Relaxed structures: amorphous B50Ca22Si20Al8 oxide

A learned potential made each cell by melting and quenching, and DFT then relaxed it at 0 K.

A cell of the glass, with its volume free (Al3B21Ca9O61Si8), relaxed in r2SCAN+rVV10:
102
Lattice="10.9745 0 0 0 10.9745 0 0 0 10.9745" pbc="T T T"
O 3.166 3.303 0.337
B 4.38 3.978 0.308
O 9.996 1.589 0.39
O 7.938 3.669 0.386
O 0.099 7.326 0.511
O 9.206 10.351 0.795
Si 5.073 9.69 0.916
O 5.375 3.709 1.137
O 6.316 8.711 1.066
O 1.243 1.594 1.185
O 1.026 4.238 1.348
O 5.342 0.195 1.546
B 10.783 1.571 1.548
Si 2.047 2.933 1.466
Si 6.95 3.624 1.631
O 3.696 9.115 1.59
B 10.832 4.07 2.118
B 9.687 10.37 2.104
O 7.036 2.153 2.329
O 3.727 6.792 2.292
B 3.207 8.075 2.306
O 10.539 0.436 2.456
O 10.489 2.789 2.469
O 7.272 4.835 2.627
O 10.168 5.149 2.586
Si 5.943 1.063 2.762
Ca 10.73 7.476 2.775
O 9.391 9.364 2.949
O 2.605 2.821 2.99
O 2.051 8.274 3.06
Ca 7.216 8.39 3.142
B 4.583 6.417 3.331
O 4.706 1.818 3.469
Al 8.654 5.337 3.532
B 3.357 1.844 3.649
O 4.565 5.071 3.705
O 6.68 0.064 3.814
O 8.786 6.989 3.951
O 5.322 7.337 3.957
Ca 0.45 1.554 4.267
O 2.681 0.907 4.371
B 1.725 8.482 4.417
O 0.562 7.987 4.859
O 8.688 4.378 5.015
O 6.394 3.59 5.103
Si 4.981 4.334 5.072
O 2.556 9.165 5.255
Si 6.404 10.533 5.35
O 3.721 3.291 5.404
Ca 9.452 8.818 5.407
O 7.092 9.092 5.435
O 10.571 10.909 5.431
B 7.687 3.649 5.572
O 4.821 10.364 5.597
Al 3.139 10.753 5.647
Ca 4.9 8.014 6.056
O 1.485 2.864 6.166
O 2.915 6.636 6.182
B 2.687 3.509 6.274
O 4.903 5.376 6.355
O 6.926 0.614 6.462
B 3.527 5.591 6.64
B 10.183 0.282 6.665
O 8.027 3.011 6.721
O 2.383 0.283 7.128
O 10.42 1.575 7.157
Ca 9.383 5.343 7.192
Ca 1.5 8.08 7.21
O 2.863 4.478 7.26
O 10.249 7.469 7.4
O 9.506 10.295 7.374
Si 0.572 2.625 7.59
B 7.654 3.068 8.044
O 8.002 7.082 8.047
O 3.709 8.565 7.996
Si 6.68 0.559 8.067
O 0.106 4.044 8.143
B 9.155 7.78 8.187
O 5.104 0.353 8.375
B 2.381 0.81 8.373
O 1.681 1.994 8.635
O 7.903 4.259 8.628
O 7.097 2.01 8.676
B 9.013 10.167 8.748
O 7.487 10.315 8.738
B 3.59 7.536 8.857
O 2.454 6.818 9.052
O 9.225 8.777 9.183
B 4.317 10.762 9.347
O 3.026 0.221 9.435
Ca 1.965 4.721 9.496
O 4.838 7.133 9.471
O 9.567 0.203 9.553
Ca 6.942 8.332 9.821
B 5.27 6.001 10.099
Al 7.926 4.92 10.217
O 4.375 4.944 10.281
O 9.408 5.902 10.265
O 4.876 9.929 10.285
O 6.565 5.982 10.478
B 9.572 0.393 10.882
B 10.233 6.663 10.864

A cell of the glass, with its volume free (Al4B20Ca9O61Si8), relaxed in r2SCAN+rVV10:
102
Lattice="10.8735 0 0 0 10.8735 0 0 0 10.8735" pbc="T T T"
B 9.595 9.778 0.008
O 6.266 5.8 0.412
O 7.225 1.14 0.669
O 9.655 3.345 0.847
O 1.799 1.651 0.886
O 3.165 3.554 1.325
O 9.168 9.659 1.309
Si 3.432 8.098 1.475
B 2.707 2.305 1.648
Ca 5.343 3.96 1.57
O 7.824 7.71 1.621
B 7.996 9.025 1.684
Al 6.346 6.829 1.779
O 7.519 3.509 1.919
B 8.834 3.728 1.903
O 3.228 9.604 1.955
O 2.162 7.208 2.059
O 4.881 7.716 2.106
O 6.964 9.833 2.15
Ca 1.34 10.758 2.138
Si 7.01 0.613 2.167
O 5.501 0.912 2.622
O 3.12 1.686 2.839
O 9.411 4.342 3.016
O 10.701 6.339 3.029
O 8.257 0.952 3.163
O 6.079 5.732 3.17
Si 1.076 7.365 3.248
B 10.605 4.983 3.402
O 0.562 8.876 3.448
B 4.5 1.624 3.49
Ca 5.033 9.565 3.534
O 4.981 2.93 3.774
B 8.883 0.043 4.038
B 5.287 6.487 4.049
O 10.226 10.82 4.046
Ca 7.181 3.837 4.118
Ca 2.787 3.746 4.172
O 0.599 4.445 4.249
O 3.93 6.059 4.172
O 4.216 0.616 4.584
B 0.389 9.872 4.578
O 1.661 10.643 4.605
O 1.785 6.917 4.679
O 5.703 7.592 4.694
O 8.022 10.12 4.819
B 3.083 6.696 5.056
Si 2.798 0.585 5.443
O 2.426 2.108 5.809
O 7.669 2.443 5.799
O 0.068 9.205 5.799
O 6.118 4.832 5.906
B 5.144 3.948 6.22
O 3.815 4.218 6.244
Ca 0.015 5.908 6.176
B 6.566 1.872 6.298
O 3.511 7.068 6.289
Si 7.683 10.306 6.407
O 6.498 0.524 6.541
O 5.472 2.643 6.731
O 8.434 6.229 6.825
O 3.169 10.63 6.812
Ca 5.829 6.941 6.853
O 9.122 10.598 7.125
O 10.134 4.061 7.235
Si 10.304 9.467 7.245
Al 3.007 3.013 7.318
O 7.094 9.042 7.26
Ca 7.94 4.046 7.36
B 2.664 7.2 7.443
O 1.409 6.878 7.499
B 8.643 7.127 7.765
O 9.657 8.047 7.765
O 1.537 3.795 7.886
B 3.373 0.317 8.056
B 0.209 3.674 8.076
O 2.952 1.548 8.395
O 0.486 9.944 8.364
O 3.476 7.628 8.487
O 6.123 4.892 8.719
O 3.974 3.818 8.866
O 7.711 7.193 8.913
Al 7.428 8.974 9.045
O 4.041 10.396 8.982
O 6.113 0.698 9.219
B 5.236 3.938 9.219
O 10.751 3.204 9.4
B 5.333 10.411 9.375
O 8.231 2.363 9.497
B 0.822 9.577 9.63
B 3.002 8.06 9.695
O 8.69 4.865 9.755
O 5.934 9.288 9.831
O 8.772 9.676 9.835
Al 7.195 5.733 9.865
O 1.885 8.818 9.927
Si 6.833 1.793 10.135
Ca 2.162 3.059 10.094
Si 9.326 3.441 10.143
O 5.799 3.071 10.25
O 3.651 7.643 10.804
O 0.091 9.989 10.751

A cell of the glass, with its volume free (Al3B21Ca9O61Si8), relaxed in r2SCAN+rVV10:
102
Lattice="10.7683 0 0 0 10.7683 0 0 0 10.7683" pbc="T T T"
Si 3.211 1.091 0.112
O 9.05 5.254 0.171
O 9.646 8.979 0.199
O 7.049 0.229 0.487
O 7.861 7.353 0.468
B 8.278 6.116 0.897
Ca 5.585 9.1 0.869
Ca 8.944 3.238 1.442
B 10.163 8.956 1.512
Ca 2.154 3.746 1.589
O 3.956 7.776 1.62
O 3.121 1.159 1.742
B 6.857 0.466 1.997
O 10.637 10.163 1.985
O 5.328 0.41 2.074
O 7.808 5.592 2.063
O 10.204 7.794 2.181
O 4.213 5.141 2.254
B 4.385 1.305 2.371
O 7.417 1.717 2.385
O 0.206 3.055 2.453
Si 4.532 6.72 2.661
O 7.323 10.07 2.659
O 6.138 7.049 2.923
O 4.492 2.413 3.142
B 7.388 6.512 3.08
Si 10.614 10.331 3.635
B 3.808 5.004 3.697
B 7.657 1.945 3.828
O 2.538 4.328 3.774
O 0.355 5.749 3.754
Al 10.074 7.123 3.803
Si 10.479 2.606 3.911
O 8.862 2.794 3.899
B 5.334 3.125 3.974
O 8.312 6.816 4.008
B 7.812 10.163 4.049
O 3.833 6.429 4.119
O 9.212 9.729 4.119
O 0.125 1.059 4.16
O 1.057 9.458 4.271
O 6.545 2.756 4.432
O 4.855 4.312 4.44
O 7.685 0.747 4.611
Si 1.27 4.823 4.672
O 7.116 9.24 4.98
O 0.438 3.482 5.093
O 10.487 7.773 5.395
B 0.79 8.693 5.491
O 5.037 10.337 5.572
B 6 9.415 5.758
O 2.105 8.153 5.865
O 1.952 5.471 6.012
Ca 2.799 10.567 6.007
Ca 8.257 7.663 6.27
Ca 6.196 1.396 6.366
O 4.306 2.588 6.627
Ca 4.889 4.879 6.633
O 7.004 5.735 6.577
O 0.62 9.768 6.586
O 9.025 4.427 6.764
B 7.643 4.606 6.838
Si 2.297 6.856 6.783
O 6.074 8.608 6.928
O 2.143 1.639 7.19
B 3.147 2.523 7.297
O 6.971 3.487 7.337
O 3.854 6.846 7.279
B 9.852 5.203 7.482
B 10.613 9.928 7.634
O 9.32 9.428 7.698
O 9.725 6.501 7.932
Al 4.635 8.326 7.855
O 0.265 4.77 8.032
O 3.668 9.818 7.988
O 1.43 6.961 8.169
O 2.889 3.58 8.288
Ca 0.686 2.628 8.628
B 0.326 6.2 8.604
B 8.497 9.818 8.729
O 0.263 10.692 8.738
O 6.01 1.465 8.899
O 8.316 0.364 8.953
Al 6.458 3.197 8.973
O 5.213 4.358 9.249
O 7.859 8.824 9.446
B 3.566 9.606 9.395
O 4.357 8.361 9.64
B 1.335 10.544 9.571
Si 3.688 3.991 9.66
O 2.072 9.416 9.768
Si 7.226 1.112 9.936
O 0.271 6.189 10.048
O 1.709 0.972 10.204
O 7.692 2.68 10.196
O 4.089 10.635 10.326
O 2.893 5.052 10.508
B 10.392 5.052 10.524
O 3.713 2.6 10.57
O 0.1 3.813 10.615
Ca 2.496 7.212 10.57
B 8.523 8.347 10.551

A cell of the glass, with its volume free (Al3B19Ca9O58Si8), relaxed in r2SCAN+rVV10:
97
Lattice="10.8966 0 0 0 10.8966 0 0 0 10.8966" pbc="T T T"
Al 7.254 7.636 0.047
O 6.164 8.969 0.123
B 7.036 3.374 0.162
O 10.813 9.529 0.179
O 8.908 8.239 0.281
O 2.122 10.304 0.273
O 10.214 5.075 0.37
B 9.434 9.5 0.36
O 2.276 6.388 0.575
B 9.104 4.569 0.828
O 8.74 10.606 0.764
Ca 0.09 7.12 0.859
O 4.377 10.764 0.951
O 3.322 2.697 1.224
Ca 1.613 4.302 1.169
O 6.936 6.391 1.207
O 6.331 3.787 1.267
Si 5.37 9.542 1.387
Ca 5.219 1.782 2.067
O 8.618 4.611 2.134
Si 7.006 5.088 2.124
Si 8.046 10.827 2.244
O 4.619 8.448 2.26
O 6.478 10.334 2.302
O 7.955 1.461 2.639
O 0.524 5.521 2.718
O 8.876 9.696 3.139
O 9.762 7.457 3.175
O 6.542 4.983 3.623
B 8.999 8.477 3.716
O 4.352 3.033 3.814
Si 10.548 6.135 3.869
Al 4.238 8.144 3.875
Ca 8.429 3.086 4.087
O 3.261 6.737 4.207
O 5.35 0.997 4.417
O 3.464 9.481 4.674
B 4.756 2.238 4.764
Ca 4.723 5.001 4.803
O 9.66 5.087 4.779
O 5.685 7.794 4.826
O 8.385 8.194 4.926
O 0.601 6.849 5.005
O 9.785 1.606 5.113
B 5.62 0.018 5.318
O 1.256 2.072 5.31
Si 2.133 6.466 5.348
O 6.781 10.197 5.366
Si 6.91 8.53 5.511
B 0.103 1.425 5.646
O 2.409 4.901 5.646
B 3.573 9.931 5.91
O 7.153 2.514 5.973
O 4.783 2.615 6.125
Al 1.482 3.527 6.234
B 9.759 4.914 6.22
O 4.678 10.685 6.317
O 2.433 7.473 6.605
B 6.064 2.417 6.71
O 10.78 4.106 6.691
O 0.142 0.564 6.806
Ca 8.524 0.836 6.813
O 2.643 9.809 6.915
O 8.867 5.442 7.041
B 1.862 8.654 6.953
O 7.075 8.097 7.056
O 0.551 8.822 7.277
O 2.308 2.964 7.679
Ca 9.268 7.543 7.806
Si 10.849 10.264 7.878
Ca 3.56 1.033 8.013
O 5.967 1.969 8.031
O 9.302 9.93 8.068
B 6.446 7.911 8.294
O 5.205 8.42 8.427
O 8.294 2.233 8.603
O 2.064 5.428 8.594
O 10.754 6.351 8.925
B 7.031 2.197 8.968
Si 2.147 3.857 9.035
Ca 9.834 4.153 8.972
B 1.182 6.44 8.977
O 7.23 7.281 9.209
O 0.848 10.671 9.178
O 1.782 7.593 9.518
B 4.403 8.734 9.524
O 3.945 10.024 9.564
O 0.904 3.435 9.933
O 3.495 3.603 9.927
O 3.379 1.267 10.194
O 6.502 2.419 10.255
O 3.977 7.731 10.366
B 2.726 7.203 10.51
B 0.984 10.198 10.471
B 3.423 10.79 10.739
B 3.403 2.508 10.81
O 8.249 3.948 10.768

A cell of the glass, with its volume free (Al3B19Ca8O57Si8), relaxed in r2SCAN+rVV10:
95
Lattice="10.5856 0 0 0 10.5856 0 0 0 10.5856" pbc="T T T"
Al 6.077 1.677 0.309
Ca 2.853 2.432 0.363
O 0.629 8.993 0.44
Al 0.567 5.128 0.49
Ca 3.939 7.407 0.62
O 5.513 5.664 0.709
O 9.365 10.436 0.672
B 9.919 9.209 0.824
O 6.188 3.334 0.872
O 9.725 6.027 0.884
O 0.627 3.449 0.986
O 1.914 6.117 1.04
B 5.403 4.349 1.151
O 4.474 1.136 1.302
O 6.88 0.445 1.374
O 9.112 8.27 1.415
O 9.006 2.054 1.661
B 9.138 6.908 1.685
O 4.975 8.992 1.746
Si 8.4 0.581 1.848
O 4.183 4.129 1.84
Si 4.529 10.435 2.25
B 1.963 6.43 2.334
Al 10.234 3.006 2.387
O 2.853 10.276 2.702
O 8.334 6.662 2.823
B 3.995 3.445 2.992
O 9.439 4.331 3.041
O 3.088 6.976 2.985
Ca 6.983 8.836 3.01
O 2.749 2.886 3.128
O 6.71 4.674 3.308
O 8.594 10.483 3.283
O 1.052 6.32 3.367
Si 8.261 5.198 3.597
B 2.024 9.916 3.603
O 5.307 0.055 3.681
O 0.435 2.089 3.682
O 4.89 3.264 3.988
B 6.208 3.641 4.067
B 2.194 6.778 4.138
Si 1.767 2.653 4.4
O 1.14 9.598 4.419
B 5.176 9.882 4.852
O 6.973 2.977 4.966
Ca 9.645 0.798 5.093
O 1.582 4.044 5.165
O 8.371 5.194 5.215
O 6.077 8.958 5.18
O 2.353 6.964 5.396
O 2.264 1.532 5.457
O 3.998 10.11 5.564
Si 8.07 3.724 5.965
O 9.263 2.719 6.193
Si 3.287 0.717 6.389
B 1.418 4.487 6.446
Ca 1.157 8.361 6.509
O 9.959 9.717 6.639
O 0.317 5.264 6.748
O 4.364 1.615 7.17
O 7.127 4.191 7.23
O 4.608 6.079 7.305
O 2.289 4.143 7.431
Ca 5.909 8.06 7.391
O 2.376 10.454 7.506
B 9.072 9.87 7.612
O 7.688 6.56 7.731
O 3.475 8.155 7.676
O 6.584 0.868 7.775
B 3.574 6.72 7.802
Ca 4.871 3.837 8.01
B 8.648 7.471 7.996
O 8.257 8.794 8.027
O 8.885 0.499 8.25
B 7.586 5.122 8.24
Si 10.27 5.487 8.215
O 9.979 7.128 8.218
B 5.219 0.991 8.279
Si 3.339 9.545 8.497
O 4.812 10.147 8.512
B 7.625 1.04 8.618
O 2.531 6.269 8.558
O 8.939 4.725 8.662
B 2.342 4.836 8.747
O 0.776 4.934 9.307
O 6.623 5.094 9.302
O 5.021 1.805 9.426
O 3.157 4.17 9.615
O 5.656 7.32 9.658
O 7.611 1.692 9.792
O 2.648 9.292 9.945
B 6.003 6.083 10.02
Ca 9.891 1.871 10.056
O 1.325 0.681 10.375
B 1.49 9.953 10.465

A cell of the glass, with its volume free (Al3B21Ca9O61Si8), relaxed in r2SCAN+rVV10:
102
Lattice="10.8526 0 0 0 10.8526 0 0 0 10.8526" pbc="T T T"
B 1.202 4.658 0.001
Si 10.076 8.121 0.006
O 8.558 3.796 0.11
O 10.392 2.217 0.246
O 4.351 6.937 0.249
B 3.587 10.319 0.191
O 2.244 10.494 0.265
O 0.614 7.604 0.646
O 7.172 1.216 0.761
O 4.878 4.468 0.927
O 6.837 6.39 0.877
O 1.054 4.805 1.238
Si 5.283 6.015 1.237
O 8.92 8.153 1.17
O 4.402 10.596 1.285
B 10.126 1.813 1.546
O 4.57 2.275 1.685
B 4.153 3.593 1.722
Si 8.086 6.87 1.815
Al 1.387 10.751 1.775
Al 8.586 4.043 1.851
B 1.085 7.884 1.94
O 10.659 0.631 1.964
O 9.12 5.674 2.049
Si 4.035 0.89 2.38
O 9.318 2.526 2.389
O 0.924 9.172 2.392
O 3.11 3.946 2.498
O 7.063 3.919 2.728
O 4.941 6.393 2.734
O 2.479 0.861 2.783
Al 1.879 5.232 2.837
O 1.572 6.962 2.779
Ca 7.155 1.476 2.98
Ca 9.566 9.677 3.081
O 7.556 7.448 3.221
O 4.958 0.766 3.721
B 6.589 4.01 4
B 4.77 5.814 4.001
O 7.698 10.414 3.959
O 0.849 4.48 4.059
O 3.245 5.604 4.296
B 8.378 7.224 4.33
O 5.454 4.622 4.353
O 9.406 8.033 4.581
Ca 2.641 3.18 4.835
O 7.173 3.103 4.92
O 0.239 10.236 4.918
B 4.597 0.796 5.119
O 7.99 6.157 5.134
O 4.843 6.833 5.106
B 3.475 6.639 5.249
B 0.607 0.523 5.301
B 0.472 4.789 5.347
B 7.593 10.236 5.279
Ca 0.637 7.964 5.402
O 10.307 5.705 5.547
O 0.985 1.655 5.697
O 4.274 1.962 5.681
O 4.628 10.471 5.79
O 6.744 9.349 5.961
O 8.315 0.269 6.096
B 8.977 5.603 6.07
O 2.612 7.167 6.072
B 7.73 3.305 6.16
O 8.67 4.234 6.449
O 1.202 4.296 6.396
Ca 6.427 7.126 6.688
B 5.598 9.972 6.704
O 7.483 2.427 7.213
O 6.162 4.869 7.331
O 8.724 6.406 7.376
Si 7.635 0.821 7.46
O 6.124 0.238 7.583
O 0.412 7.3 7.604
O 4.997 8.93 7.562
Ca 0.693 2.682 7.936
Ca 2.069 5.869 7.865
O 9.328 8.99 7.888
Ca 4.551 2.127 7.954
O 3.873 4.369 7.953
O 2.354 9.734 8.01
B 5.037 5.025 8.051
Si 9.781 7.418 8.096
B 1.784 0.12 8.266
O 0.349 0.171 8.27
O 2.455 1.268 8.358
Si 3.727 9.09 8.572
O 8.622 0.478 8.711
Ca 7.821 4.368 8.799
Si 9.849 10.257 8.779
O 9.703 3.164 9.024
O 3.382 7.546 9.042
O 5.226 6.062 9.063
O 6.204 2.449 9.634
O 1.348 4.498 9.615
O 9.593 7.093 9.702
B 4.334 6.828 9.759
O 4.226 9.897 9.894
B 9.56 3.05 10.345
O 10.137 9.641 10.266
B 6.665 1.833 10.645
